Relaxed surfaces of Zr8N5 (C2/m)

Miller indices refer to the conventional cell with roughly a = 10.6 Å, b = 6.5 Å, c = 5.6 Å, beta = 90.7°. A slab's termination, or an adsorbate's site, needn't be the most stable one. Unless it was free, the lattice is the bulk crystal's, which may come from another functional.

A (001) slab (10 N and 16 Zr atoms), relaxed in r2SCAN with the first 9 atoms held:
26
Lattice="6.2258 0 0 -2.8048 5.5582 0 0 0 25.3218" pbc="T T F"
N 1.018 1.278 11.236
N 2.738 4.074 11.236
Zr 5.34 0.545 12.229
Zr 0.825 3.324 12.185
Zr 2.203 0.509 13.093
Zr 3.959 3.362 13.093
N 4.115 1.299 14.02
N -0.248 3.984 14.045
N -2.581 5.421 14.033
Zr 2.188 0.449 7.71
Zr 4.005 3.403 7.71
N -0.26 3.992 8.332
N 4.021 1.357 8.352
N -2.613 5.44 8.39
Zr -0.138 1.925 9.332
Zr 1.641 4.814 9.332
Zr 2.993 1.99 10.311
Zr -1.536 4.777 10.329
Zr -0.066 1.925 14.932
Zr 1.673 4.75 14.932
Zr -1.459 4.73 15.827
Zr 3.13 1.905 15.941
N 1.071 1.239 16.896
N 2.797 4.044 16.896
Zr 5.496 0.449 17.633
Zr 0.952 3.246 17.558

A (221) slab (25 N and 40 Zr atoms), relaxed in r2SCAN:
65
Lattice="6.2258 0 0 -3.0282 12.5526 0 0 0 27.3105" pbc="T T F"
N 1.106 8.098 8.043
N 3.463 2.528 8.547
Zr 1.552 1.435 8.645
Zr 2.364 4.416 8.591
N 4.106 5.705 8.57
Zr 3.019 7.707 8.575
Zr -2.36 10.901 8.627
N -0.434 12.011 8.677
Zr -0.203 6.785 8.912
Zr 0.756 9.986 8.928
Zr 4.471 0.614 8.956
Zr -0.88 3.703 8.966
N 2.836 9.446 9.879
N 1.08 3.194 9.951
Zr 3.128 2.633 11.011
Zr 3.965 5.746 10.951
Zr -1.477 8.944 11.01
Zr -0.638 11.994 11.011
N -0.263 6.953 11.135
N 4.347 0.635 11.152
N 0.493 10.052 11.151
Zr 2.482 11.188 11.35
Zr 0.033 1.795 11.394
Zr 0.92 4.947 11.383
Zr 1.615 8.138 11.416
N 2.954 4.379 12.401
N -1.835 10.725 12.477
Zr 4.126 0.732 13.422
Zr -0.495 6.956 13.44
Zr 0.195 10.161 13.426
Zr 4.865 3.918 13.494
N 1.419 8.176 13.622
N -0.186 1.912 13.688
N 0.616 5.044 13.655
Zr 2.593 6.17 13.816
Zr 1.727 3.132 13.871
Zr 3.333 9.356 13.889
Zr -1.991 12.48 13.884
N 0.039 11.916 14.833
N 4.505 5.709 14.91
Zr -0.383 1.95 15.894
Zr 0.312 5.141 15.928
Zr 1.2 8.293 15.917
Zr 1.948 11.452 15.961
N 0.739 0.036 16.16
N 1.496 3.135 16.175
N 3.111 9.453 16.159
Zr 2.709 1.144 16.301
Zr 4.33 7.455 16.299
Zr -1.158 10.647 16.299
Zr 3.493 4.342 16.36
N 4.623 0.642 17.432
N 0.153 6.894 17.359
Zr 2.112 6.385 18.344
Zr 0.476 0.102 18.383
Zr 1.435 3.303 18.399
Zr 2.987 9.474 18.354
N -1.362 10.63 18.634
Zr 4.439 2.381 18.735
N 3.352 4.384 18.74
Zr -1.132 5.672 18.719
Zr -0.32 8.653 18.665
Zr 0.564 11.739 18.683
N 3.995 7.561 18.763
N 0.126 1.99 19.268

A (20-1) slab (15 N and 24 Zr atoms), relaxed in r2SCAN with the first 13 atoms held:
39
Lattice="6.5267 0 0 -3.2633 7.6171 0 0 0 25.348" pbc="T T F"
Zr -1.589 5.622 11.393
Zr 1.589 5.622 11.393
N 0 4.018 11.744
Zr 1.589 2.413 12.095
Zr 4.938 2.413 12.095
Zr 3.263 7.563 13.427
Zr 0 7.595 13.456
N 3.263 2.27 13.617
N -1.622 6.027 13.691
N 1.622 6.027 13.691
N 0 2.167 13.765
Zr 0 4.458 13.925
Zr 3.263 4.49 13.955
Zr 1.545 1.557 7.73
Zr 4.981 1.557 7.73
N 3.263 7.603 7.678
Zr -1.698 6.068 8.299
Zr 1.698 6.068 8.299
Zr 3.263 3.533 9.573
Zr 0 3.551 9.593
N 0 5.839 9.634
N 3.263 5.768 9.801
N 1.62 2.008 9.851
N 4.907 2.008 9.851
Zr 3.263 0.448 10.047
Zr 0 0.431 10.118
Zr 1.665 2.046 15.287
Zr 4.862 2.046 15.287
N 3.263 0.451 15.641
Zr -1.588 6.434 15.995
Zr 1.588 6.434 15.995
Zr 3.263 3.995 17.305
Zr 0 3.967 17.362
N 3.263 6.28 17.372
N 0 6.138 17.532
N 1.659 2.535 17.641
N 4.867 2.535 17.641
Zr 0 0.798 17.683
Zr 3.263 0.79 17.727

A (11-1) slab (15 N and 24 Zr atoms), relaxed in r2SCAN:
39
Lattice="6.2258 0 0 2.6931 7.8368 0 0 0 26.4354" pbc="T T F"
Zr 7.215 2.981 7.642
N 2.163 4.988 8.118
Zr 3.969 3.862 8.23
N 0.874 1.04 8.41
Zr 6.39 5.912 8.546
Zr 3.236 6.794 8.97
N 6.097 3.918 9.221
Zr 2.705 1.187 9.472
Zr 5.78 1.836 10.09
N 5.181 6.866 10.197
N 3.789 2.95 10.277
Zr 1.87 4.161 10.434
Zr 4.979 4.773 11.016
Zr 7.097 7.076 11.448
Zr 4.027 7.658 12.105
N 5.645 1.044 12.177
N 6.902 4.956 12.236
Zr 3.621 2.167 12.408
Zr 6.714 2.833 13.02
N 3.309 0.05 13.218
Zr 2.597 5.104 13.415
Zr 5.691 5.77 14.028
N 2.41 2.981 14.2
Zr 5.284 0.279 14.33
N 3.667 6.893 14.259
Zr 2.215 0.861 14.988
Zr 4.333 3.164 15.419
Zr 7.442 3.776 16.002
N 4.131 1.071 16.239
N 5.523 4.987 16.158
Zr 3.532 6.101 16.345
Zr 6.607 6.75 16.963
N 3.215 4.019 17.215
Zr 6.076 1.143 17.466
Zr 2.921 2.025 17.89
N 8.437 6.897 18.026
Zr 5.343 4.075 18.205
N 7.149 2.949 18.318
Zr 2.097 4.956 18.793

A (110) slab (10 N and 16 Zr atoms), relaxed in r2SCAN:
26
Lattice="5.5945 0 0 0.1243 6.2246 0 0 0 24.7957" pbc="T T F"
Zr 1.79 2.859 7.7
Zr 1.126 5.946 7.72
N 5.63 3.936 8.142
N 2.792 0.88 8.241
Zr 3.883 5.17 8.947
Zr 4.724 2.007 8.957
N 0.03 0.018 9.605
Zr 1.842 1.123 10.336
Zr 1.044 4.22 10.312
N 2.945 5.372 10.982
N 0.05 2.33 11.076
Zr 4.706 0.308 11.666
Zr 3.82 3.43 11.722
Zr 1.013 2.495 13.13
Zr 2.023 5.598 13.074
N 0.074 0.473 13.72
N 2.898 3.656 13.814
Zr 3.877 1.68 14.46
Zr 4.799 4.807 14.483
N 0.094 2.785 15.191
Zr 0.995 0.796 15.839
Zr 1.96 3.858 15.849
N 2.927 1.923 16.555
N 0.213 5.091 16.653
Zr 4.717 3.082 17.075
Zr 4.053 6.168 17.095

A (101) slab (25 N and 40 Zr atoms), relaxed in r2SCAN with the first 26 atoms held:
65
Lattice="6.5267 0 0 0 12.1049 0 0 0 26.255" pbc="T T F"
N 1.622 5.354 11.406
N 4.904 5.354 11.406
N 3.263 11.406 11.406
Zr 1.589 3.243 12.4
Zr 4.938 3.243 12.4
Zr 0 9.397 12.442
Zr 3.263 9.417 12.404
N 0 1.567 12.6
N 3.263 1.737 12.661
Zr 3.263 6.012 12.819
Zr 1.675 0.061 12.861
Zr 4.852 0.061 12.861
Zr 0 5.992 12.857
N 0 4.003 13.855
N 1.641 10.056 13.855
N 4.886 10.056 13.855
Zr 1.675 7.945 14.849
Zr 4.852 7.945 14.849
Zr 0 2.015 14.853
Zr 3.263 1.994 14.892
N 3.263 6.269 15.05
N 0 6.439 15.111
Zr 1.589 4.763 15.311
Zr 4.938 4.763 15.311
Zr 0 10.714 15.268
Zr 3.263 10.694 15.307
Zr 3.263 0.057 7.613
N 0 4.321 7.555
N 3.263 4.44 7.632
Zr 1.588 5.863 7.599
Zr 4.938 5.863 7.599
Zr 0 0.036 7.652
Zr 1.628 2.827 7.996
Zr 4.899 2.827 7.996
Zr 0 8.766 8.021
Zr 3.263 8.888 8.005
N 1.645 0.661 8.915
N 4.882 0.661 8.915
N 0 6.728 8.916
Zr 0 4.719 9.984
Zr 3.263 4.678 10.005
Zr 1.66 10.664 9.961
Zr 4.867 10.664 9.961
N 3.263 8.968 10.144
N 0 9.134 10.217
Zr 0 1.334 10.377
Zr 3.263 1.307 10.405
Zr 1.598 7.456 10.387
Zr 4.928 7.456 10.387
N 3.263 8.683 16.292
N 1.612 2.634 16.368
N 4.914 2.634 16.368
Zr 1.582 0.525 17.406
Zr 4.945 0.525 17.406
Zr 3.263 6.738 17.361
Zr 0 6.548 17.495
Zr 3.263 3.339 17.582
N 0 10.821 17.569
Zr 0 3.221 17.694
Zr 1.691 9.528 17.717
Zr 4.836 9.528 17.717
N 3.263 11.076 17.769
N 1.59 7.523 18.274
N 4.937 7.523 18.274
N 0 1.39 18.522

A (311) slab (20 N and 32 Zr atoms), relaxed in r2SCAN with the first 20 atoms held:
52
Lattice="8.4529 0 0 -1.2653 8.5026 0 0 0 25.3349" pbc="T T F"
Zr 2.494 1.094 10.769
N 0.371 2.047 10.932
N 4.535 2.054 10.998
Zr 6.674 2.944 11.067
Zr 2.402 6.747 11.518
N 0.372 7.652 11.609
Zr 8.059 0.054 11.701
Zr 3.787 3.857 12.151
N 5.926 4.747 12.22
N 1.638 4.754 12.286
Zr -0.486 5.708 12.449
Zr 4.956 0.913 12.886
Zr 0.837 2.771 13.025
Zr 5.014 6.478 13.462
N 2.89 7.431 13.625
N 7.055 7.439 13.691
Zr 0.741 8.329 13.76
Zr 6.187 3.63 14.21
N 4.157 4.534 14.302
Zr 2.126 5.439 14.394
Zr 5.747 6.958 7.639
Zr 2.827 0.507 7.855
Zr 7.256 4.338 8.191
N 4.928 5.147 8.181
N 0.739 5.211 8.477
Zr 2.784 6.04 8.462
N 6.34 2.28 8.806
Zr -0.161 1.368 8.935
Zr 4.389 3.168 9.018
Zr -0.066 6.994 9.442
N 2.118 7.852 9.49
N 6.269 7.911 9.524
Zr 5.431 0.34 9.687
Zr 1.191 4.004 10.208
Zr 5.472 5.864 10.379
Zr 7.586 0.682 14.838
N 1.255 1.652 14.944
N 5.413 1.651 14.973
Zr 3.276 2.629 15.189
Zr 7.486 6.251 15.658
Zr 3.394 8.161 15.745
Zr 0.33 3.351 16.17
N 6.715 4.195 16.339
Zr 4.537 5.144 16.407
N 2.358 4.327 16.462
Zr 1.47 0.512 16.877
Zr 5.989 2.271 16.957
N 7.972 1.453 17.157
Zr 1.748 6.181 17.402
N 3.912 6.858 17.492
N -0.249 7.132 17.571
Zr 5.881 7.845 17.618

A (111) slab (15 N and 24 Zr atoms), relaxed in r2SCAN:
39
Lattice="6.2258 0 0 -2.9165 7.9338 0 0 0 26.4374" pbc="T T F"
Zr -0.322 4.908 7.711
Zr 2.616 4.028 8.234
N 0.808 2.931 8.284
N -0.408 6.857 8.389
Zr 5.198 1.78 8.626
Zr 1.975 1.014 9.039
N 6.178 0.004 9.24
Zr 1.356 6.775 9.547
Zr -1.833 6.196 10.061
N 2.557 4.932 10.246
N 3.861 1.017 10.262
Zr 0.584 3.732 10.474
Zr 3.723 3.12 11.095
Zr 5.911 0.809 11.441
Zr 2.81 0.188 12.089
N -2.01 6.91 12.21
N -0.47 2.903 12.251
Zr 2.329 5.684 12.416
Zr -0.828 5.073 12.996
N 3.421 3.942 13.219
Zr 1.444 2.812 13.442
Zr 4.513 2.2 14.021
N 2.626 0.974 14.228
N 1.086 4.982 14.186
Zr -2.194 7.697 14.348
Zr 0.931 7.075 14.997
Zr 3.119 4.765 15.342
Zr 0.032 4.152 15.963
N 4.285 2.952 16.192
N 2.981 6.867 16.176
Zr 2.449 1.689 16.376
Zr 5.486 1.11 16.891
N 0.664 7.881 17.198
Zr -1.359 6.87 17.399
Zr 1.644 6.105 17.812
N 1.024 1.028 18.049
Zr 4.226 3.857 18.203
N -0.192 4.954 18.154
Zr 0.938 2.976 18.726

A (201) slab (15 N and 24 Zr atoms), relaxed in r2SCAN with the first 13 atoms held:
39
Lattice="6.5267 0 0 -3.2633 7.7975 0 0 0 25.1413" pbc="T T F"
Zr 1.675 3.959 11.303
Zr 4.852 3.959 11.303
N 0 5.47 11.528
N 1.641 1.643 11.584
N 4.886 1.643 11.584
N 3.263 5.613 11.639
Zr -1.589 7.124 11.864
Zr 1.589 7.124 11.864
Zr 0 1.824 13.132
Zr 3.263 1.793 13.162
N 0 7.389 13.485
Zr 0 5.187 13.808
Zr 3.263 5.156 13.838
Zr 1.627 0.316 7.624
Zr 4.899 0.316 7.624
N 3.263 1.909 7.56
N 0 2.006 7.685
N -1.635 5.917 7.96
N 1.635 5.917 7.96
Zr 1.684 3.428 8.065
Zr 4.843 3.428 8.065
Zr 3.263 5.948 9.299
Zr 0 5.96 9.298
N 3.263 3.728 9.638
Zr 0 1.483 10.024
Zr 3.263 1.497 10.007
Zr -1.61 7.643 15.071
Zr 1.61 7.643 15.071
N 0 1.387 15.309
N 3.263 1.502 15.402
N -1.601 5.356 15.46
N 1.601 5.356 15.46
Zr 1.619 3.048 15.659
Zr 4.908 3.048 15.659
Zr 3.263 5.64 16.84
Zr 0 5.429 16.929
N 0 3.337 17.199
Zr 3.263 0.916 17.394
Zr 0 1.258 17.499

A (021) slab (20 N and 32 Zr atoms), relaxed in r2SCAN:
52
Lattice="8.2867 0 0 1.6697 8.2863 0 0 0 25.4017" pbc="T T F"
Zr 6.459 7.232 7.747
Zr 7.458 0.892 7.756
Zr 1.63 3.144 7.794
Zr 4.017 5.062 7.753
N 5.423 0.887 8.418
N 3.651 3.097 8.383
N 6.119 5.187 8.406
N 1.962 5.286 8.44
N 1.216 1.087 8.462
Zr 5.783 3.042 9.259
Zr 8.21 5.325 9.332
Zr 3.289 1.119 9.367
Zr 2.519 7.257 9.472
Zr 6.201 0.022 10.391
Zr 8.649 2.011 10.397
Zr 2.824 4.134 10.41
Zr 5.363 6.169 10.367
N 8.287 0.004 11.322
N 2.476 2.038 11.275
N 6.565 2.16 11.26
N 3.344 6.141 11.315
N 7.476 6.203 11.294
Zr 4.552 2.152 12.19
Zr 7.113 4.131 12.242
Zr 9.542 6.301 12.213
Zr 3.78 8.255 12.187
Zr 7.437 1.038 13.16
Zr 1.711 3.017 13.212
Zr 4.153 5.201 13.214
Zr 6.677 7.155 13.188
N 7.985 3.009 14.142
N 3.787 3.131 14.127
N 6.263 5.165 14.08
N 4.589 7.315 14.087
N 8.744 7.252 14.108
Zr 3.44 1.036 14.992
Zr 5.901 3.159 15.005
Zr 8.349 5.147 15.011
Zr 2.57 7.287 15.035
Zr 5.414 6.198 15.929
Zr 2.974 4.05 16.035
Zr 0.481 2.128 16.143
Zr 8.01 8.131 16.07
N 5.047 4.082 16.94
N 2.613 2.073 17.018
N 9.127 4.283 16.983
N 5.971 8.17 16.961
N 1.814 8.269 16.996
Zr 2.246 0.108 17.649
Zr 4.634 2.025 17.608
Zr 7.092 4.278 17.645
Zr 1.474 6.224 17.655

A (22-1) slab (25 N and 40 Zr atoms), relaxed in r2SCAN with the first 22 atoms held:
65
Lattice="6.2258 0 0 2.5814 12.4302 0 0 0 27.519" pbc="T T F"
Zr 3.294 7.58 11.428
Zr 4.134 4.439 11.517
Zr 2.267 10.687 11.451
N 0.794 1.899 12.502
N 6.114 5.003 12.509
N 5.208 8.107 12.516
Zr 1.868 5.567 13.501
Zr 2.708 2.426 13.59
Zr 7.112 8.681 13.609
Zr 6.317 11.75 13.567
N 8.336 10.622 13.712
N 3.78 4.388 13.807
Zr 0.601 0.153 13.929
Zr 5.005 6.329 13.91
Zr 5.8 3.26 13.952
Zr 4.023 9.443 14.018
N 2.515 0.68 15.017
N 6.909 6.902 15.003
N 6.002 10.006 15.01
Zr 7.982 10.57 16.002
Zr 3.624 4.323 16.068
Zr 2.596 7.429 16.091
N 2.947 7.458 7.902
N 3.636 4.322 7.984
N 2.268 0.591 8.56
Zr 4.696 8.066 8.599
Zr 6.502 1.688 8.702
Zr 5.474 4.831 8.655
N 6.474 6.793 8.729
Zr 3.712 11.164 8.718
Zr 2.292 5.674 8.792
Zr 3.347 2.507 8.93
Zr 7.816 8.676 8.871
Zr 6.744 11.925 9.057
N 6.202 0.007 9.992
N 5.29 3.081 10.006
N 3.455 9.339 9.991
Zr 1.997 0.561 11.072
Zr 0.99 3.671 11.095
N 2.232 5.582 11.101
Zr 6.417 6.756 11.065
Zr 5.376 9.881 11.086
N 6.494 11.8 11.316
Zr 5.098 1.331 11.423
Zr 4.438 1.24 16.099
N 5.629 3.197 16.193
N 3.651 9.416 16.331
Zr 5.699 8.249 16.44
Zr 4.896 11.335 16.431
Zr 1.314 2.019 16.454
Zr 6.714 5.147 16.456
N 3.326 2.58 17.525
N 2.44 5.683 17.508
N 6.823 11.926 17.522
Zr 5.388 3.057 18.457
Zr 4.366 6.31 18.528
Zr 6.207 0.035 18.596
Zr 3.586 9.327 18.55
Zr 3.031 0.913 18.825
Zr 2.178 3.909 18.79
Zr 7.449 7.037 18.806
N 5.569 8.205 18.855
Zr 6.6 10.197 18.914
N 1.041 1.988 18.962
N 2.245 10.592 19.521

A (310) slab (20 N and 32 Zr atoms), relaxed in r2SCAN:
52
Lattice="5.5945 0 0 0.1243 11.1328 0 0 0 26.6178" pbc="T T F"
Zr 4.59 0.06 7.656
Zr 3.608 5.602 7.681
N 2.835 7.492 8.03
N 5.333 1.95 8.117
Zr 1.901 9.368 8.188
Zr 0.684 3.881 8.269
N 5.423 6.033 8.546
Zr 3.544 2.671 9.143
Zr 4.662 8.171 9.065
N 5.601 10.254 9.278
N 2.651 4.718 9.365
Zr 1.625 6.664 9.734
Zr 0.83 1.086 9.853
Zr 4.546 5.315 10.639
Zr 3.769 10.875 10.663
N 2.698 1.758 11.011
N 5.528 7.376 11.049
Zr 1.727 3.823 11.272
Zr 0.918 9.414 11.267
N 5.483 0.34 11.754
Zr 4.553 2.399 12.209
Zr 3.713 8.02 12.192
N 5.516 4.437 12.45
N 2.798 10.05 12.52
Zr 1.72 0.934 12.868
Zr 0.891 6.498 12.909
Zr 3.75 5.152 13.75
Zr 4.704 10.72 13.708
N 2.796 7.168 14.097
N 5.548 1.649 14.168
Zr 0.917 3.686 14.409
Zr 1.881 9.198 14.426
N 5.582 5.745 14.863
Zr 3.743 2.263 15.345
Zr 4.676 7.804 15.351
N 2.772 4.327 15.607
N 5.661 9.842 15.569
Zr 0.924 0.77 15.978
Zr 1.826 6.343 15.955
Zr 4.64 4.999 16.765
Zr 3.969 10.554 16.884
N 2.819 1.367 17.252
N 5.588 6.965 17.34
Zr 1.926 3.414 17.475
Zr 0.932 9.047 17.552
N 0.048 0.052 18.071
Zr 4.786 2.204 18.349
Zr 3.693 7.85 18.43
N 0.137 4.136 18.501
N 2.76 9.726 18.588
Zr 1.862 0.483 18.936
Zr 0.88 6.025 18.962

A (023) slab (35 N and 56 Zr atoms), relaxed in r2SCAN:
91
Lattice="10.6041 0 0 5.1709 11.275 0 0 0 24.8175" pbc="T T F"
Zr 11.739 9.933 7.532
Zr 4.088 1.041 7.593
Zr 9.445 1.045 7.563
Zr 11.775 4.456 7.616
Zr 8.971 6.846 7.567
Zr 6.508 10.131 7.627
N 10.535 2.776 7.744
Zr 6.325 4.498 7.67
Zr 3.68 6.618 7.655
N 7.572 8.395 7.716
N 10.378 8.461 7.669
N 5.202 2.736 7.821
N 13.191 8.38 7.787
N 7.876 5.603 8.969
N 10.395 11.211 9.033
N 10.546 0.02 9.085
Zr 6.679 1.741 9.099
N 5.141 5.525 9.129
N 12.994 5.596 9.115
Zr 11.685 7.433 9.138
Zr 3.774 3.74 9.198
Zr 9.127 3.744 9.192
Zr 6.37 7.404 9.198
Zr 9.081 9.38 9.153
Zr 14.466 9.408 9.158
Zr 1.266 1.846 9.262
Zr 9.167 0.933 10.792
N 2.641 2.756 10.837
N 7.761 2.756 10.784
N 10.504 2.78 10.803
Zr 11.81 4.604 10.8
Zr 6.53 4.66 10.78
Zr 3.852 6.473 10.771
Zr 9.085 6.553 10.777
N 5.062 8.382 10.814
N 10.348 8.425 10.778
Zr 6.333 10.28 10.777
Zr 11.633 10.3 10.798
Zr 3.849 0.84 10.859
Zr 1.236 1.847 12.413
Zr 6.528 1.789 12.384
Zr 3.885 3.68 12.436
Zr 9.181 3.679 12.359
N 5.116 5.582 12.41
N 10.397 5.575 12.408
Zr 11.627 7.476 12.382
Zr 14.277 9.31 12.404
Zr 8.985 9.367 12.434
N 7.603 11.214 12.428
N 10.342 11.216 12.409
N 13.081 11.218 12.39
Zr 6.332 7.477 12.459
Zr 3.88 0.857 14.019
Zr 9.18 0.877 14.04
N 5.164 2.732 14.04
N 10.451 2.775 14.003
Zr 6.428 4.604 14.041
Zr 11.661 4.684 14.046
Zr 8.983 6.497 14.038
Zr 3.703 6.553 14.017
N 5.009 8.376 14.015
N 7.752 8.401 14.034
N 12.872 8.401 13.98
Zr 6.346 10.223 14.025
Zr 11.663 10.317 13.958
Zr 9.143 3.753 15.619
Zr 6.386 7.413 15.626
Zr 11.739 7.417 15.62
Zr 14.247 9.311 15.556
Zr 1.046 1.749 15.659
Zr 6.432 1.777 15.664
Zr 3.828 3.724 15.68
N 10.372 5.632 15.689
N 13.123 5.561 15.702
Zr 8.833 9.416 15.718
N 15.571 11.137 15.732
N 7.637 5.554 15.849
N 10.289 11.221 15.785
N 2.321 2.777 17.031
N 10.31 8.421 16.996
N 5.135 2.696 17.148
N 7.941 2.762 17.101
Zr 9.187 6.658 17.148
N 4.978 8.381 17.073
Zr 9.005 1.026 17.191
Zr 11.833 4.539 17.163
Zr 3.738 6.701 17.202
Zr 11.424 10.115 17.224
Zr 3.774 1.224 17.285
Zr 6.542 4.311 17.251
Zr 6.067 10.111 17.255

A (100) slab (10 N and 16 Zr atoms), relaxed in r2SCAN:
26
Lattice="5.5945 0 0 0 6.5267 0 0 0 25.4232" pbc="T T F"
N 5.426 0 7.83
Zr 0.77 1.606 8.695
Zr 0.77 4.921 8.695
Zr 3.61 0 8.773
Zr 3.569 3.263 8.907
N 5.44 3.263 10.006
N 2.688 1.674 10.088
N 2.688 4.852 10.088
Zr 1.755 0 11.287
Zr 1.659 3.263 11.295
Zr 4.554 1.66 11.432
Zr 4.554 4.867 11.432
N 5.533 0 12.62
N 5.531 3.263 12.803
Zr 0.916 1.603 13.991
Zr 0.916 4.923 13.991
Zr 3.811 0 14.128
Zr 3.715 3.263 14.136
N 2.782 1.589 15.335
N 2.782 4.938 15.335
N 0.031 0 15.417
Zr 1.902 0 16.517
Zr 1.86 3.263 16.65
Zr 4.7 1.657 16.728
Zr 4.7 4.869 16.728
N 0.045 3.263 17.593

A (31-1) slab (40 N and 64 Zr atoms), relaxed in r2SCAN:
104
Lattice="8.2867 0 0 2.2457 17.0453 0 0 0 26.0942" pbc="T T F"
N 1.96 2.004 7.587
Zr 8.285 3.132 7.669
Zr 3.891 1.371 7.784
N 7.367 5.081 8.077
Zr 1.273 5.847 8.191
N 8.513 13.805 8.194
Zr 2.311 14.335 8.196
N 4.287 13.43 8.446
Zr 5.241 4.237 8.494
N 3.195 5.083 8.483
Zr 6.357 12.789 8.539
Zr 1.169 0.453 8.945
Zr 2.257 8.968 9.016
Zr 6.687 6.956 9.111
Zr 7.761 15.572 9.111
Zr 2.369 3.322 9.508
N 4.48 2.481 9.598
N 1.466 10.844 9.614
N 5.691 11.014 9.588
Zr 3.562 11.791 9.583
N 8.541 2.382 9.686
Zr 6.502 1.517 9.758
Zr 7.695 10.069 9.842
N 5.71 5.378 10.251
Zr 3.647 6.289 10.26
Zr 8.963 12.906 10.289
N 6.79 13.899 10.261
Zr 4.708 14.784 10.266
Zr 7.815 4.416 10.416
Zr 4.903 9.228 10.748
Zr 3.721 0.688 10.808
N 6.944 8.246 10.927
N 2.855 8.264 10.926
N 3.946 16.77 10.935
N 8.03 16.776 11.003
Zr 9.014 7.354 11.173
Zr 10.103 15.869 11.177
Zr 4.88 3.645 11.561
Zr 6.036 12.168 11.604
Zr 0.8 1.692 11.796
Zr 1.987 10.208 11.815
Zr 6.144 6.499 12.165
Zr 7.248 14.995 12.154
N 9.323 14.101 12.346
N 8.216 5.598 12.364
N 5.132 14.151 12.443
Zr 1.99 4.672 12.53
N 4.044 5.622 12.452
Zr 3.095 13.182 12.511
Zr 7.326 9.408 12.948
Zr 6.154 0.885 12.971
N 1.15 8.528 13.049
N 10.506 17.04 13.046
Zr 3.255 7.638 13.123
Zr 4.33 16.159 13.147
N 5.365 2.9 13.642
Zr 7.419 3.85 13.564
Zr 8.56 12.386 13.583
N 1.194 2.924 13.731
N 6.523 11.417 13.651
N 2.332 11.467 13.748
Zr 3.265 2.024 13.929
Zr 4.407 10.573 13.94
Zr 8.609 6.83 14.299
Zr 9.668 15.36 14.28
Zr 4.529 4.878 14.534
Zr 5.619 13.4 14.491
Zr 0.395 1.169 14.921
Zr 1.552 9.699 14.917
N 3.625 8.792 15.091
N 2.465 0.277 15.167
N 6.555 0.259 15.168
N 7.709 8.798 15.159
Zr 5.689 7.834 15.286
Zr 6.752 16.34 15.346
Zr 1.595 4.106 15.678
Zr 5.762 2.233 15.835
N 3.7 3.145 15.843
Zr 6.947 10.784 15.829
N 4.865 11.669 15.833
Zr 2.692 12.662 15.806
Zr 2.907 7.006 16.336
Zr 3.96 15.499 16.252
N 0.868 6.141 16.408
N 4.93 6.042 16.497
Zr 8.094 13.776 16.511
N 5.965 14.554 16.506
N 10.189 14.723 16.481
Zr 7.04 5.201 16.586
Zr 2.722 1.566 16.983
Zr 3.894 9.996 16.983
Zr 8.241 8.069 17.149
Zr 9.399 16.6 17.078
N 6.215 3.44 17.611
Zr 4.169 4.286 17.6
N 7.368 12.137 17.649
Zr 5.299 12.779 17.555
Zr 8.137 2.676 17.903
Zr 9.345 11.233 17.898
N 3.142 11.763 17.901
N 2.042 3.442 18.018
Zr 5.518 7.152 18.31
Zr 1.125 5.391 18.425
N 7.45 6.519 18.507

A (010) slab (20 N and 32 Zr atoms), relaxed in r2SCAN with the first 26 atoms held:
52
Lattice="5.5945 0 0 0.2486 10.6012 0 0 0 26.4648" pbc="T T F"
Zr 1.878 1.259 10.763
N 5.642 2.561 10.763
Zr 3.885 4.041 10.763
N 0.124 5.301 10.763
Zr 1.958 6.561 10.763
N 0.201 8.04 10.763
Zr 3.965 9.342 10.763
N 2.797 0 12.404
Zr 4.687 1.369 12.438
Zr 1.032 3.932 12.352
N 2.922 5.301 12.386
Zr 4.811 6.669 12.352
Zr 1.157 9.233 12.438
N 0 0 14.027
Zr 1.834 1.26 14.027
N 0.077 2.739 14.027
Zr 3.841 4.042 14.027
Zr 2.002 6.559 14.027
N 5.767 7.862 14.027
Zr 4.009 9.341 14.027
N 2.797 0 15.649
Zr 4.687 1.369 15.615
Zr 1.157 9.233 15.615
Zr 1.032 3.932 15.701
N 2.922 5.301 15.668
Zr 4.811 6.669 15.701
Zr 1.563 1.29 7.523
Zr 4.28 9.311 7.523
N 0.133 2.84 7.646
Zr 4.038 3.982 7.555
Zr 1.806 6.619 7.555
N 5.711 7.761 7.646
N 0 0 7.72
N 2.797 0 8.983
Zr 4.592 1.42 9.077
N 2.922 5.301 9.059
Zr 1.251 9.181 9.077
Zr 1.062 3.975 9.209
Zr 4.781 6.626 9.209
Zr 1.853 1.286 17.282
Zr 3.859 3.975 17.267
Zr 1.984 6.626 17.267
Zr 3.99 9.315 17.282
N 5.624 2.537 17.427
N 0.124 5.301 17.353
N 0.219 8.064 17.427
N 2.797 0 18.786
Zr 4.481 1.257 18.823
Zr 1.193 4.085 18.803
N 2.922 5.301 18.751
Zr 4.65 6.517 18.803
Zr 1.362 9.344 18.823
